Relaxed structures from a DFT study of a 5-layer stack of BN in Ab Ca Ab Ca Ac stacking; sites lettered from the bottom, anions in capitals

They can include metastable forms, forms that only their symmetry keeps from distorting, and reference structures, such as a clean host or a free molecule. Many lattices were held, and may come from another functional.

A free-standing sheet (5 B and 5 N atoms), relaxed in r2SCAN+rVV10:
10
Lattice="2.1632 -1.2489 0 2.1632 1.2489 0 0 0 27" pbc="T T F"
N 0 0 6.961
B 1.442 0 6.963
B 0 0 10.237
N 2.884 0 10.237
N 0 0 13.498
B 1.442 0 13.498
B 0 0 16.759
N 2.884 0 16.759
N 0 0 20.045
B 2.884 0 20.043

A free-standing sheet (5 B and 5 N atoms), relaxed in rev-vdW-DF2:
10
Lattice="2.1726 -1.2544 0 2.1726 1.2544 0 0 0 27" pbc="T T F"
N 0 0 6.969
B 1.448 0 6.97
B 0 0 10.239
N 2.897 0 10.239
N 0 0 13.497
B 1.448 0 13.497
B 0 0 16.755
N 2.897 0 16.755
N 0 0 20.041
B 2.897 0 20.039

A free-standing sheet (5 B and 5 N atoms), relaxed in optB86b-vdW:
10
Lattice="2.1739 -1.2551 0 2.1739 1.2551 0 0 0 27" pbc="T T F"
N 0 0 6.995
B 1.449 0 6.995
B 0 0 10.25
N 2.899 0 10.25
N 0 0 13.497
B 1.449 0 13.497
B 0 0 16.743
N 2.899 0 16.743
N 0 0 20.015
B 2.899 0 20.014

A free-standing sheet (5 B and 5 N atoms), relaxed in LDA:
10
Lattice="2.156 -1.2447 0 2.156 1.2447 0 0 0 27" pbc="T T F"
N 0 0 7.043
B 1.437 0 7.044
B 0 0 10.267
N 2.875 0 10.267
N 0 0 13.495
B 1.437 0 13.495
B 0 0 16.723
N 2.875 0 16.723
N 0 0 19.972
B 2.875 0 19.969
